Relaxed structures from a DFT study of the gas-phase oxidative addition MoCl4 + H2 → MoH2Cl4

They can include metastable forms and fragments. Learned potentials proposed many of the starting structures.

A free molecule (4 Cl, 2 H and 1 Mo atoms, singlet), relaxed in ωB97X-D3(BJ):
7
pbc="F F F"
Mo -0.126 -0.291 0.096
Cl -1.972 0.964 -0.023
Cl -0.134 -0.343 2.377
Cl 2.056 -0.761 -0.047
Cl -0.648 -1.497 -1.769
H 0.318 0.761 -1.055
H 0.505 1.167 0.422
